Relaxed surfaces of PdTe2K2 (Immm)

Miller indices refer to the conventional cell with roughly a = 4.0 Å, b = 7.9 Å, c = 10.1 Å. A slab's termination, or an adsorbate's site, needn't be the most stable one. Unless it was free, the lattice is the bulk crystal's, which may come from another functional.

A (011) slab (6 K, 3 Pd and 6 Te atoms), relaxed in r2SCAN+rVV10:
15
Lattice="3.9963 0 0 1.9981 6.4226 0 0 0 31.7009" pbc="T T F"
K 1.998 5.529 7.932
Te 3.996 2.62 8.158
Pd 1.998 1.645 9.614
Te 3.996 0.584 11.026
K 3.996 4.023 11.482
K 1.998 0.837 13.999
Te 1.998 4.31 14.46
Pd 3.996 3.24 15.85
Te 1.998 2.171 17.241
K 1.998 5.644 17.702
K 3.996 2.457 20.219
Te 3.996 5.897 20.675
Pd 1.998 4.836 22.087
Te 3.996 3.86 23.543
K 1.998 0.951 23.769

A (031) slab (12 K, 6 Pd and 12 Te atoms), relaxed in r2SCAN+rVV10 with the first 14 atoms held:
30
Lattice="3.9963 0 0 1.9981 15.744 0 0 0 31.6319" pbc="T T F"
K 1.998 0.98 12.77
Te 1.998 8.321 12.851
Te 3.996 13.348 13.711
K 1.998 4.945 13.791
Pd 3.996 7.884 14.548
K 1.998 10.823 15.305
Te 3.996 2.42 15.386
Te 1.998 7.447 16.246
K 1.998 14.788 16.327
Pd 1.998 1.983 17.084
K 3.996 4.922 17.841
Te 3.996 12.263 17.921
Te 3.996 1.546 18.781
K 3.996 8.887 18.862
Te 3.996 4.254 7.946
K 3.996 0.977 8.905
Pd 1.998 3.837 9.658
Te 3.996 14.121 10.277
K 3.996 6.596 10.358
Te 3.996 3.408 11.371
K 3.996 10.905 11.431
Pd 1.998 13.775 11.996
Pd 1.998 11.835 19.636
K 3.996 14.705 20.201
Te 1.998 6.459 20.261
K 1.998 3.271 21.274
Te 3.996 11.49 21.355
Pd 3.996 6.03 21.973
K 1.998 8.89 22.727
Te 1.998 5.613 23.686
